Relaxed structures from a DFT study of an adatom of H on the Se face on free-standing monolayer MoSSe (Janus 2H)

They can include metastable forms and reference structures, such as a clean host or a free molecule. Learned potentials proposed many of the starting structures, and made any amorphous part.

A slab (HMo36S36Se36, charge +2, net moment 1 μB), relaxed in r2SCAN+rVV10:
109
Lattice="19.4219 0 0 -9.7109 16.8198 0 0 0 19" pbc="T T F"
H 6.746 16.67 7.806
Se 0.018 1.887 7.938
Se 16.178 1.962 7.923
Se 9.732 13.05 7.95
Se 6.466 13.057 7.937
Se 4.772 15.845 7.923
Se 8.236 15.803 7.862
Se -8.054 15.883 7.95
Se 3.251 1.874 7.968
Se 6.477 1.87 7.981
Se 9.702 1.872 7.975
Se 12.929 1.879 7.95
Se -1.61 4.695 7.959
Se 1.627 4.681 7.969
Se 4.86 4.674 7.98
Se 8.091 4.672 7.982
Se 11.323 4.678 7.975
Se 14.556 4.695 7.963
Se -3.237 7.482 7.979
Se 0.002 7.481 7.979
Se 3.239 7.474 7.979
Se 6.475 7.47 7.979
Se 9.711 7.472 7.981
Se 12.946 7.479 7.981
Se -4.854 10.278 7.985
Se -1.619 10.279 7.986
Se 1.614 10.273 7.979
Se 4.852 10.266 7.969
Se 8.095 10.264 7.967
Se 11.335 10.269 7.977
Se -6.465 13.077 7.974
Se -3.236 13.08 7.985
Se -0.006 13.078 7.979
Se 3.221 13.063 7.959
Se -4.844 15.885 7.978
Se -1.623 15.885 7.981
Se 1.593 15.882 7.963
Mo 0.012 0.007 9.62
Mo 12.939 0.004 9.639
Mo -1.612 2.807 9.633
Mo 14.558 2.807 9.639
Mo 4.855 14.008 9.632
Mo 8.092 14.003 9.619
Mo 6.481 16.816 9.575
Mo 3.242 0.004 9.661
Mo 6.475 0.003 9.675
Mo 9.709 0.003 9.668
Mo 1.621 2.804 9.651
Mo 4.857 2.805 9.671
Mo 8.092 2.805 9.674
Mo 11.328 2.804 9.661
Mo -3.236 5.604 9.66
Mo 0.005 5.606 9.664
Mo 3.24 5.605 9.671
Mo 6.475 5.606 9.675
Mo 9.71 5.605 9.674
Mo 12.944 5.606 9.668
Mo -1.617 8.407 9.676
Mo 1.622 8.408 9.674
Mo 4.858 8.408 9.67
Mo 8.091 8.407 9.67
Mo 11.327 8.407 9.675
Mo 14.565 8.407 9.676
Mo -3.237 11.213 9.68
Mo 0.003 11.213 9.676
Mo 3.24 11.209 9.663
Mo 6.475 11.21 9.65
Mo 9.71 11.206 9.66
Mo 12.945 11.213 9.673
Mo -8.095 14.018 9.651
Mo -4.857 14.019 9.673
Mo -1.618 14.019 9.676
Mo 1.621 14.017 9.66
S 16.187 1.85 11.131
S 4.872 15.892 11.13
S 8.089 15.887 11.117
S -0.006 1.86 11.158
S 3.231 1.87 11.182
S 6.473 1.871 11.193
S 9.716 1.87 11.188
S 12.955 1.864 11.17
S -1.616 4.659 11.173
S 1.618 4.664 11.183
S 4.855 4.671 11.191
S 8.093 4.672 11.194
S 11.331 4.667 11.188
S 14.567 4.66 11.176
S -3.237 7.465 11.188
S 0.003 7.469 11.19
S 3.24 7.473 11.19
S 6.474 7.476 11.191
S 9.708 7.475 11.192
S 12.946 7.47 11.192
S -4.86 10.278 11.193
S -1.616 10.277 11.193
S 1.626 10.279 11.19
S 4.862 10.283 11.182
S 8.088 10.283 11.181
S 11.323 10.28 11.189
S -6.486 13.089 11.183
S -3.239 13.086 11.193
S 0.009 13.086 11.188
S 3.249 13.086 11.173
S 6.478 13.091 11.157
S 9.698 13.088 11.165
S -8.104 15.893 11.166
S -4.86 15.89 11.19
S -1.615 15.889 11.193
S 1.628 15.89 11.177

A slab (HMo36S36Se36, charge +1), relaxed in r2SCAN+rVV10:
109
Lattice="19.4219 0 0 -9.7109 16.8198 0 0 0 19" pbc="T T F"
H 6.733 16.677 7.812
Se 0.019 1.887 7.936
Se 12.93 1.88 7.947
Se 16.179 1.963 7.923
Se 6.468 13.057 7.936
Se 9.733 13.05 7.946
Se 4.772 15.845 7.924
Se 8.233 15.805 7.867
Se -8.053 15.883 7.946
Se 3.252 1.874 7.96
Se 6.477 1.87 7.97
Se 9.703 1.872 7.966
Se -1.609 4.696 7.953
Se 1.629 4.681 7.961
Se 4.861 4.674 7.968
Se 8.092 4.673 7.97
Se 11.323 4.678 7.966
Se 14.557 4.695 7.957
Se -3.237 7.483 7.968
Se 0.003 7.481 7.967
Se 3.239 7.474 7.967
Se 6.476 7.47 7.968
Se 9.712 7.472 7.97
Se 12.947 7.479 7.97
Se -4.853 10.278 7.972
Se -1.619 10.279 7.972
Se 1.615 10.273 7.967
Se 4.853 10.266 7.961
Se 8.096 10.264 7.96
Se 11.336 10.269 7.967
Se -6.464 13.077 7.965
Se -3.235 13.08 7.972
Se -0.006 13.078 7.968
Se 3.221 13.063 7.953
Se -4.844 15.885 7.967
Se -1.622 15.885 7.97
Se 1.593 15.883 7.957
Mo 0.014 0.007 9.619
Mo 12.938 0.004 9.635
Mo -1.61 2.809 9.63
Mo 1.624 2.805 9.644
Mo 14.558 2.809 9.635
Mo 6.475 11.208 9.644
Mo -8.092 14.017 9.645
Mo 4.855 14.006 9.629
Mo 8.093 14.002 9.618
Mo 6.481 16.816 9.576
Mo 3.245 0.004 9.653
Mo 6.476 0.002 9.663
Mo 9.707 0.003 9.658
Mo 4.859 2.806 9.659
Mo 8.092 2.806 9.662
Mo 11.327 2.805 9.653
Mo -3.236 5.607 9.652
Mo 0.007 5.609 9.654
Mo 3.242 5.607 9.659
Mo 6.476 5.606 9.662
Mo 9.709 5.606 9.662
Mo 12.944 5.609 9.659
Mo -4.856 8.409 9.663
Mo -1.616 8.409 9.662
Mo 1.622 8.408 9.66
Mo 4.858 8.406 9.659
Mo 8.092 8.406 9.659
Mo 11.329 8.407 9.663
Mo -6.475 11.212 9.661
Mo -3.236 11.213 9.664
Mo 0.002 11.212 9.661
Mo 3.239 11.207 9.653
Mo 9.712 11.204 9.653
Mo -4.854 14.018 9.661
Mo -1.618 14.018 9.663
Mo 1.619 14.016 9.651
S 16.188 1.854 11.129
S 4.87 15.891 11.129
S 8.091 15.887 11.118
S -0.001 1.864 11.155
S 3.237 1.872 11.177
S 6.475 1.871 11.186
S 9.713 1.871 11.183
S 12.952 1.866 11.167
S -1.614 4.665 11.168
S 1.622 4.668 11.177
S 4.857 4.672 11.185
S 8.092 4.673 11.188
S 11.329 4.67 11.183
S 14.566 4.666 11.172
S -3.235 7.47 11.182
S 0.004 7.472 11.183
S 3.24 7.474 11.184
S 6.475 7.474 11.185
S 9.709 7.474 11.186
S 12.947 7.473 11.186
S -4.857 10.278 11.186
S -1.616 10.278 11.186
S 1.623 10.278 11.183
S 4.861 10.278 11.177
S 8.09 10.278 11.177
S 11.327 10.278 11.184
S -6.481 13.086 11.178
S -3.237 13.084 11.186
S 0.006 13.084 11.182
S 3.245 13.082 11.168
S 6.478 13.086 11.155
S 9.702 13.084 11.162
S -8.098 15.892 11.163
S -4.856 15.888 11.184
S -1.617 15.887 11.186
S 1.624 15.889 11.172

A slab (HMo36S36Se36, charge +1), relaxed in r2SCAN+rVV10:
109
Lattice="19.4219 0 0 -9.7109 16.8198 0 0 0 19" pbc="T T F"
H 6.217 16.67 7.81
Se 0.023 1.882 7.948
Se 12.934 1.889 7.937
Se 16.196 1.965 7.924
Se 3.219 13.051 7.947
Se 6.485 13.059 7.937
Se 4.717 15.805 7.867
Se 8.181 15.847 7.923
Se 1.583 15.885 7.948
Se 3.25 1.874 7.969
Se 6.475 1.872 7.972
Se 9.7 1.876 7.962
Se -1.604 4.698 7.959
Se 1.63 4.681 7.969
Se 4.861 4.675 7.973
Se 8.092 4.676 7.97
Se 11.324 4.684 7.963
Se 14.562 4.698 7.955
Se -3.233 7.485 7.97
Se 0.006 7.482 7.972
Se 3.241 7.474 7.972
Se 6.477 7.472 7.97
Se 9.713 7.477 7.97
Se 12.949 7.484 7.97
Se -4.851 10.281 7.975
Se -1.617 10.28 7.975
Se 1.616 10.271 7.969
Se 4.857 10.266 7.962
Se 8.1 10.268 7.963
Se 11.338 10.275 7.97
Se -6.463 13.08 7.97
Se -3.234 13.083 7.975
Se -0.006 13.079 7.967
Se 9.732 13.065 7.955
Se -8.062 15.885 7.959
Se -4.847 15.887 7.972
Se -1.626 15.887 7.97
Mo 0.014 0.006 9.636
Mo 12.938 0.009 9.619
Mo -1.606 2.812 9.636
Mo 11.329 2.807 9.646
Mo 14.563 2.811 9.631
Mo 6.478 11.21 9.646
Mo 1.623 14.019 9.646
Mo 4.859 14.003 9.619
Mo 8.097 14.009 9.63
Mo 6.471 16.818 9.576
Mo 3.245 0.005 9.661
Mo 6.476 0.005 9.665
Mo 9.707 0.006 9.654
Mo 1.626 2.807 9.655
Mo 4.86 2.807 9.665
Mo 8.093 2.808 9.662
Mo -3.234 5.609 9.654
Mo 0.009 5.611 9.661
Mo 3.243 5.608 9.665
Mo 6.477 5.608 9.665
Mo 9.711 5.609 9.661
Mo 12.946 5.611 9.656
Mo -4.853 8.411 9.664
Mo -1.614 8.411 9.665
Mo 1.624 8.409 9.665
Mo 4.86 8.408 9.662
Mo 8.095 8.409 9.661
Mo 11.331 8.41 9.663
Mo -6.471 11.214 9.664
Mo -3.233 11.215 9.667
Mo 0.005 11.214 9.663
Mo 3.241 11.206 9.654
Mo 9.714 11.209 9.656
Mo -8.088 14.018 9.653
Mo -4.852 14.02 9.665
Mo -1.615 14.02 9.663
S 16.187 1.855 11.13
S 4.862 15.889 11.117
S 8.082 15.894 11.13
S 0 1.869 11.168
S 3.24 1.873 11.185
S 6.478 1.873 11.189
S 9.716 1.874 11.179
S 12.954 1.865 11.156
S -1.614 4.668 11.174
S 1.624 4.672 11.185
S 4.86 4.675 11.19
S 8.096 4.674 11.188
S 11.331 4.67 11.179
S 14.567 4.666 11.17
S -3.234 7.472 11.185
S 0.005 7.475 11.189
S 3.243 7.476 11.189
S 6.478 7.477 11.188
S 9.712 7.476 11.187
S 12.949 7.474 11.186
S -4.853 10.28 11.189
S -1.613 10.281 11.189
S 1.626 10.28 11.186
S 4.863 10.281 11.179
S 8.092 10.281 11.179
S 11.329 10.28 11.186
S -6.475 13.086 11.185
S -3.232 13.086 11.189
S 0.012 13.089 11.18
S 3.25 13.086 11.164
S 6.474 13.089 11.156
S 9.706 13.085 11.17
S -8.094 15.891 11.174
S -4.853 15.89 11.189
S -1.613 15.891 11.186
S 1.629 15.894 11.164

A slab (HMo36S36Se36, net moment 1 μB), relaxed in r2SCAN+rVV10:
109
Lattice="19.4219 0 0 -9.7109 16.8198 0 0 0 19" pbc="T T F"
H 9.173 15.258 7.284
Se 8.157 15.848 8.281
Se -0.002 1.891 8.431
Se 3.249 1.872 8.45
Se 8.096 10.268 8.45
Se 6.454 13.074 8.432
Se 9.73 13.051 8.438
Se -8.056 15.885 8.438
Se 6.482 1.869 8.468
Se 9.715 1.87 8.48
Se 12.946 1.87 8.492
Se 16.172 1.856 8.491
Se -1.626 4.673 8.462
Se 1.62 4.679 8.452
Se 4.861 4.673 8.46
Se 8.097 4.67 8.471
Se 11.331 4.669 8.48
Se 14.562 4.669 8.478
Se -3.239 7.474 8.468
Se -0.002 7.478 8.458
Se 3.237 7.476 8.457
Se 6.476 7.471 8.46
Se 9.715 7.469 8.468
Se 12.95 7.471 8.472
Se -4.851 10.275 8.466
Se -1.618 10.279 8.465
Se 1.616 10.28 8.459
Se 4.851 10.275 8.452
Se 11.338 10.267 8.46
Se -6.461 13.075 8.451
Se -3.231 13.081 8.465
Se 0.001 13.085 8.469
Se 3.232 13.088 8.462
Se -4.841 15.884 8.46
Se -1.613 15.887 8.472
Se 1.619 15.891 8.478
Se 4.86 15.903 8.491
Mo 3.246 0.002 10.143
Mo -1.614 2.8 10.147
Mo 1.621 2.801 10.133
Mo 0.001 5.607 10.147
Mo 3.238 5.606 10.147
Mo 1.619 8.41 10.148
Mo 4.857 8.409 10.147
Mo 3.237 11.213 10.147
Mo 6.478 11.213 10.133
Mo 9.713 11.205 10.143
Mo -8.088 14.015 10.128
Mo 4.861 14.014 10.147
Mo 8.098 14.018 10.088
Mo -9.709 16.815 10.087
Mo 6.476 0 10.158
Mo 9.709 -0.001 10.169
Mo 16.141 0.026 10.234
Mo 4.857 2.804 10.151
Mo 8.092 2.804 10.164
Mo 11.327 2.805 10.176
Mo 14.564 2.813 10.18
Mo -3.238 5.607 10.161
Mo 6.474 5.607 10.155
Mo 9.711 5.607 10.164
Mo 12.948 5.609 10.169
Mo -4.855 8.41 10.16
Mo -1.617 8.41 10.155
Mo 8.093 8.409 10.151
Mo 11.331 8.409 10.159
Mo -6.473 11.213 10.151
Mo -3.236 11.213 10.156
Mo 0.001 11.213 10.155
Mo -4.855 14.016 10.15
Mo -1.618 14.016 10.16
Mo 1.618 14.017 10.161
Mo 3.227 16.817 10.18
S 0.007 1.847 11.642
S 6.496 13.088 11.643
S 9.699 13.094 11.642
S -8.109 15.89 11.642
S 8.104 15.879 11.623
S 3.232 1.869 11.666
S 6.469 1.869 11.681
S 9.705 1.869 11.693
S 12.944 1.872 11.7
S 16.189 1.898 11.716
S -1.61 4.669 11.673
S 1.619 4.665 11.664
S 4.853 4.673 11.674
S 8.088 4.675 11.685
S 11.327 4.678 11.693
S 14.568 4.685 11.695
S -3.233 7.478 11.682
S 0.004 7.473 11.673
S 3.238 7.475 11.67
S 6.473 7.478 11.674
S 9.708 7.48 11.681
S 12.948 7.482 11.687
S -4.857 10.282 11.679
S -1.616 10.278 11.678
S 1.623 10.277 11.673
S 4.862 10.283 11.664
S 8.091 10.284 11.667
S 11.328 10.284 11.675
S -6.482 13.087 11.667
S -3.24 13.082 11.679
S 0 13.078 11.682
S 3.244 13.077 11.673
S -4.86 15.885 11.675
S -1.623 15.883 11.687
S 1.608 15.878 11.696
S 4.833 15.868 11.715

A slab (HMo36S36Se36, net moment 1 μB), relaxed in r2SCAN+rVV10:
109
Lattice="19.4219 0 0 -9.7109 16.8198 0 0 0 19" pbc="T T F"
Se -7.805 15.72 7.716
H -9.119 16.475 7.835
Se 3.24 1.893 8.002
Se 6.491 1.873 8.033
Se 1.614 4.687 8.042
Se 4.859 4.682 8.036
Se 8.099 4.673 8.049
Se 3.235 7.482 8.045
Se 6.474 7.475 8.044
Se 9.714 7.47 8.049
Se -4.842 10.262 8.047
Se 4.849 10.278 8.045
Se 8.086 10.271 8.036
Se 11.334 10.262 8.034
Se -6.437 13.029 8.005
Se -3.216 13.07 8.037
Se 6.459 13.079 8.042
Se 9.692 13.068 8.002
Se -4.791 15.88 8.005
Se -1.597 15.882 8.047
Se -0.02 1.902 8.055
Se 9.72 1.869 8.058
Se 12.948 1.871 8.07
Se 16.175 1.875 8.076
Se -1.629 4.68 8.064
Se 11.334 4.67 8.063
Se 14.565 4.671 8.07
Se -3.235 7.472 8.063
Se -0.002 7.477 8.057
Se 12.953 7.468 8.058
Se -1.612 10.273 8.056
Se 1.618 10.279 8.055
Se 0.008 13.079 8.056
Se 3.235 13.084 8.057
Se 1.623 15.886 8.063
Se 4.844 15.891 8.063
Se 8.055 15.886 8.056
Mo 6.486 0.001 9.726
Mo 9.713 0 9.75
Mo 1.627 2.807 9.718
Mo 4.858 2.8 9.712
Mo 8.094 2.804 9.739
Mo 0 5.61 9.747
Mo 3.239 5.61 9.731
Mo 6.475 5.606 9.734
Mo 9.711 5.607 9.745
Mo -4.854 8.408 9.75
Mo 1.62 8.41 9.744
Mo 4.856 8.41 9.736
Mo 8.094 8.409 9.734
Mo 11.33 8.408 9.739
Mo -6.468 11.203 9.726
Mo -3.234 11.211 9.74
Mo 0.002 11.212 9.748
Mo 3.238 11.212 9.744
Mo 6.472 11.21 9.731
Mo 9.715 11.213 9.712
Mo -8.082 14.003 9.651
Mo -4.85 14.013 9.705
Mo -1.615 14.015 9.739
Mo 4.853 14.016 9.747
Mo 8.094 14.008 9.718
Mo -6.458 16.818 9.651
Mo 12.943 0 9.76
Mo 19.366 0.034 9.791
Mo -1.625 2.82 9.76
Mo 11.328 2.804 9.756
Mo 14.561 2.807 9.765
Mo -3.239 5.612 9.76
Mo 12.946 5.608 9.756
Mo -1.617 8.411 9.751
Mo 1.619 14.016 9.751
Mo 6.456 16.818 9.76
S 3.241 1.841 11.214
S 6.465 1.868 11.249
S 4.854 4.662 11.247
S 8.101 10.286 11.247
S 11.326 10.287 11.249
S -6.486 13.096 11.219
S 9.738 13.093 11.214
S -8.089 15.884 11.162
S -4.874 15.89 11.218
S 0.007 1.899 11.28
S 9.703 1.87 11.272
S 12.941 1.869 11.284
S 16.183 1.87 11.284
S -1.617 4.685 11.282
S 1.63 4.667 11.254
S 8.087 4.672 11.263
S 11.323 4.676 11.277
S 14.563 4.678 11.284
S -3.237 7.482 11.279
S 0.005 7.476 11.271
S 3.242 7.473 11.261
S 6.475 7.475 11.258
S 9.708 7.48 11.263
S 12.944 7.482 11.272
S -4.858 10.285 11.264
S -1.619 10.282 11.271
S 1.622 10.277 11.269
S 4.861 10.276 11.261
S -3.248 13.088 11.251
S -0.003 13.081 11.271
S 3.239 13.078 11.271
S 6.485 13.076 11.254
S -1.625 15.885 11.263
S 1.613 15.882 11.278
S 4.845 15.878 11.282
S 8.071 15.864 11.279

A slab (HMo36S36Se36, net moment 1 μB), relaxed in r2SCAN+rVV10:
109
Lattice="19.4219 0 0 -9.7109 16.8198 0 0 0 19" pbc="T T F"
H 6.649 16.716 7.834
Se 0.024 1.887 7.916
Se 3.254 1.872 7.943
Se 9.703 1.87 7.948
Se 12.93 1.88 7.925
Se 16.184 1.971 7.907
Se -1.607 4.702 7.934
Se 1.63 4.682 7.944
Se 4.862 4.673 7.95
Se 11.325 4.679 7.948
Se 14.558 4.699 7.938
Se -3.236 7.487 7.948
Se 0.004 7.484 7.948
Se 3.24 7.474 7.949
Se 6.477 7.47 7.95
Se 1.613 10.272 7.948
Se 4.853 10.265 7.944
Se 8.099 10.263 7.943
Se 11.338 10.271 7.949
Se -6.46 13.074 7.946
Se -0.009 13.076 7.948
Se 3.217 13.058 7.934
Se 6.471 13.052 7.916
Se 9.735 13.054 7.931
Se 4.767 15.835 7.907
Se 8.226 15.809 7.862
Se -8.056 15.88 7.931
Se -4.843 15.882 7.949
Se 1.592 15.88 7.938
Se 6.478 1.869 7.951
Se 8.093 4.672 7.951
Se 9.714 7.472 7.952
Se 12.948 7.482 7.951
Se -4.851 10.279 7.952
Se -1.619 10.279 7.952
Se -3.235 13.079 7.952
Se -1.624 15.882 7.951
Mo 0.026 0.017 9.603
Mo 3.248 0.001 9.633
Mo 6.477 0.001 9.644
Mo 9.704 -0.001 9.637
Mo 12.929 0.01 9.613
Mo 16.186 0 9.559
Mo -1.591 2.82 9.608
Mo 1.626 2.805 9.626
Mo 4.862 2.805 9.639
Mo 8.092 2.805 9.642
Mo 11.329 2.804 9.632
Mo 14.549 2.816 9.613
Mo -3.234 5.616 9.632
Mo 0.006 5.615 9.633
Mo 3.244 5.607 9.639
Mo 6.477 5.605 9.643
Mo 9.71 5.606 9.642
Mo 12.946 5.614 9.637
Mo -4.853 8.412 9.642
Mo -1.616 8.412 9.641
Mo 1.622 8.408 9.641
Mo 4.859 8.404 9.639
Mo 8.094 8.404 9.64
Mo 11.33 8.407 9.644
Mo -6.469 11.211 9.641
Mo -3.236 11.213 9.644
Mo 0 11.211 9.641
Mo 3.233 11.204 9.633
Mo 6.477 11.206 9.626
Mo 9.716 11.204 9.634
Mo -8.082 14.011 9.628
Mo -4.851 14.014 9.641
Mo -1.619 14.014 9.642
Mo 1.612 14.01 9.632
Mo 4.855 13.984 9.608
Mo 8.092 13.986 9.603
S 0.003 1.868 11.136
S 12.952 1.867 11.144
S 16.192 1.867 11.101
S -1.612 4.672 11.146
S 14.568 4.67 11.148
S 3.241 13.077 11.146
S 6.476 13.08 11.137
S 9.707 13.082 11.142
S -8.094 15.89 11.142
S 1.621 15.886 11.148
S 4.862 15.881 11.101
S 8.092 15.886 11.093
S 3.24 1.869 11.155
S 6.476 1.87 11.165
S 9.713 1.869 11.159
S 1.622 4.671 11.154
S 4.858 4.671 11.164
S 8.094 4.671 11.166
S 11.331 4.671 11.159
S -3.234 7.475 11.161
S 0.003 7.476 11.162
S 3.241 7.473 11.163
S 6.476 7.474 11.164
S 9.711 7.473 11.165
S 12.95 7.475 11.165
S -4.854 10.278 11.166
S -1.616 10.278 11.166
S 1.62 10.277 11.162
S 4.858 10.277 11.154
S 8.094 10.277 11.155
S 11.331 10.278 11.163
S -6.474 13.082 11.16
S -3.236 13.082 11.166
S 0.002 13.08 11.161
S -4.854 15.885 11.163
S -1.617 15.884 11.165

A slab (HMo36S36Se36, charge +1), relaxed in HSE06:
109
Lattice="19.289 0 0 -9.6445 16.7047 0 0 0 19" pbc="T T F"
H 6.697 16.553 7.813
Se 0.019 1.876 7.947
Se 16.067 1.951 7.933
Se 6.422 12.967 7.947
Se 4.737 15.736 7.934
Se 8.183 15.693 7.877
Se 3.229 1.862 7.974
Se 6.432 1.858 7.984
Se 9.635 1.859 7.98
Se 12.839 1.868 7.958
Se 4.827 4.643 7.983
Se 8.036 4.641 7.985
Se 11.244 4.647 7.98
Se -1.599 4.666 7.965
Se 1.617 4.651 7.975
Se 14.456 4.665 7.969
Se -3.215 7.433 7.981
Se 0.002 7.432 7.981
Se 3.216 7.424 7.983
Se 6.43 7.419 7.983
Se 9.644 7.422 7.984
Se 12.857 7.429 7.984
Se -4.82 10.208 7.986
Se -1.609 10.209 7.986
Se 1.602 10.203 7.981
Se 4.818 10.195 7.975
Se 8.04 10.193 7.974
Se 11.258 10.199 7.981
Se -6.42 12.987 7.979
Se -3.214 12.991 7.986
Se -0.008 12.989 7.981
Se 3.197 12.972 7.965
Se 9.667 12.959 7.958
Se -7.997 15.774 7.958
Se -4.81 15.776 7.981
Se -1.613 15.776 7.984
Se 1.58 15.774 7.969
Mo 0.014 0.007 9.621
Mo 12.849 0.004 9.637
Mo -1.6 2.791 9.632
Mo 1.611 2.786 9.649
Mo 14.458 2.791 9.637
Mo 6.43 11.132 9.649
Mo -8.038 13.921 9.649
Mo 4.82 13.911 9.632
Mo 8.038 13.906 9.621
Mo 6.437 16.701 9.574
Mo 3.222 0.004 9.658
Mo 6.431 0.002 9.669
Mo 9.64 0.003 9.663
Mo 4.825 2.787 9.666
Mo 8.036 2.786 9.669
Mo 11.249 2.786 9.657
Mo -3.214 5.569 9.656
Mo 0.005 5.571 9.659
Mo 3.218 5.569 9.666
Mo 6.43 5.568 9.669
Mo 9.642 5.568 9.668
Mo 12.855 5.571 9.663
Mo 4.824 8.35 9.666
Mo 8.036 8.349 9.666
Mo -4.823 8.352 9.668
Mo -1.606 8.352 9.668
Mo 1.609 8.351 9.667
Mo 11.251 8.35 9.669
Mo -6.431 11.136 9.667
Mo -3.215 11.137 9.671
Mo 0.001 11.136 9.668
Mo 3.215 11.131 9.659
Mo 9.645 11.128 9.658
Mo -4.822 13.922 9.667
Mo -1.608 13.922 9.668
Mo 1.607 13.92 9.656
S 16.076 1.84 11.123
S 4.838 15.784 11.122
S 8.034 15.779 11.111
S -0.003 1.851 11.151
S 3.212 1.859 11.175
S 6.43 1.859 11.185
S 9.647 1.858 11.181
S 12.864 1.853 11.162
S -1.605 4.633 11.165
S 1.609 4.636 11.175
S 4.823 4.641 11.185
S 8.037 4.641 11.187
S 11.251 4.638 11.181
S 14.466 4.633 11.168
S -3.214 7.419 11.18
S 0.002 7.421 11.182
S 3.217 7.423 11.184
S 6.43 7.424 11.185
S 9.642 7.423 11.185
S 12.858 7.422 11.185
S -4.824 10.208 11.185
S -1.606 10.208 11.185
S 1.611 10.208 11.182
S 4.826 10.21 11.175
S 8.034 10.209 11.175
S 11.248 10.208 11.182
S -6.438 12.998 11.176
S -3.216 12.995 11.185
S 0.005 12.995 11.18
S 3.223 12.994 11.165
S 6.433 12.998 11.151
S 9.634 12.996 11.16
S -8.044 15.784 11.16
S -4.824 15.78 11.182
S -1.606 15.779 11.185
S 1.613 15.78 11.169

A slab (HMo36S36Se36, net moment 1 μB), relaxed in HSE06:
109
Lattice="19.289 0 0 -9.6445 16.7047 0 0 0 19" pbc="T T F"
H 9.119 15.151 7.284
Se 8.108 15.736 8.267
Se -0.003 1.882 8.439
Se 6.406 12.982 8.439
Se 9.664 12.96 8.445
Se -7.999 15.777 8.445
Se 16.061 1.841 8.506
Se 3.227 1.859 8.457
Se 6.438 1.856 8.476
Se 9.65 1.856 8.489
Se 12.86 1.856 8.505
Se -1.615 4.643 8.471
Se 1.61 4.647 8.46
Se 4.828 4.641 8.468
Se 8.043 4.637 8.479
Se 11.255 4.635 8.489
Se 14.463 4.636 8.488
Se -3.217 7.422 8.477
Se -0.003 7.427 8.466
Se 3.215 7.424 8.464
Se 6.432 7.419 8.467
Se 9.649 7.417 8.476
Se 12.861 7.419 8.48
Se -4.819 10.204 8.474
Se -1.608 10.209 8.472
Se 1.604 10.209 8.466
Se 4.817 10.203 8.459
Se 8.041 10.196 8.456
Se 11.261 10.196 8.468
Se -6.417 12.985 8.458
Se -3.21 12.991 8.473
Se 0.001 12.996 8.477
Se 3.209 12.998 8.47
Se -4.808 15.775 8.467
Se -1.602 15.778 8.48
Se 1.609 15.783 8.488
Se 4.829 15.796 8.506
Mo 3.223 0.003 10.142
Mo -1.599 2.783 10.148
Mo 1.611 2.782 10.132
Mo 4.824 2.785 10.15
Mo 0.001 5.57 10.146
Mo 3.217 5.568 10.146
Mo 1.608 8.352 10.147
Mo 4.824 8.351 10.146
Mo 8.038 8.351 10.15
Mo 3.214 11.135 10.146
Mo 6.434 11.134 10.132
Mo 9.646 11.128 10.142
Mo -8.033 13.919 10.127
Mo -4.822 13.92 10.15
Mo 4.827 13.913 10.148
Mo 8.041 13.923 10.082
Mo 9.644 16.701 10.082
Mo 6.431 -0.001 10.158
Mo 9.642 -0.002 10.17
Mo 16.025 0.028 10.249
Mo 8.037 2.784 10.164
Mo 11.249 2.786 10.178
Mo 14.466 2.796 10.185
Mo -3.215 5.57 10.162
Mo 6.43 5.568 10.154
Mo 9.645 5.568 10.164
Mo 12.859 5.571 10.17
Mo -4.822 8.353 10.16
Mo -1.606 8.353 10.154
Mo 11.253 8.352 10.158
Mo -6.429 11.137 10.15
Mo -3.214 11.136 10.156
Mo 0.001 11.135 10.154
Mo -1.608 13.92 10.16
Mo 1.606 13.92 10.162
Mo 3.204 16.7 10.184
S 0.009 1.833 11.633
S 6.454 12.996 11.633
S 9.63 13.006 11.632
S -8.056 15.782 11.632
S 8.05 15.769 11.617
S 3.21 1.856 11.658
S 6.424 1.856 11.673
S 9.638 1.855 11.687
S 12.855 1.858 11.695
S 16.081 1.893 11.716
S -1.597 4.639 11.667
S 1.608 4.633 11.656
S 4.82 4.64 11.666
S 8.033 4.642 11.677
S 11.249 4.646 11.687
S 14.468 4.656 11.691
S -3.211 7.428 11.675
S 0.004 7.423 11.665
S 3.216 7.424 11.662
S 6.428 7.427 11.666
S 9.642 7.429 11.674
S 12.859 7.431 11.68
S -4.824 10.212 11.672
S -1.606 10.208 11.671
S 1.611 10.206 11.665
S 4.829 10.211 11.656
S 8.035 10.212 11.659
S 11.25 10.214 11.667
S -6.439 12.998 11.66
S -3.219 12.992 11.672
S -0.001 12.987 11.675
S 3.221 12.985 11.666
S -4.828 15.776 11.667
S -1.613 15.773 11.679
S 1.594 15.768 11.69
S 4.793 15.752 11.716
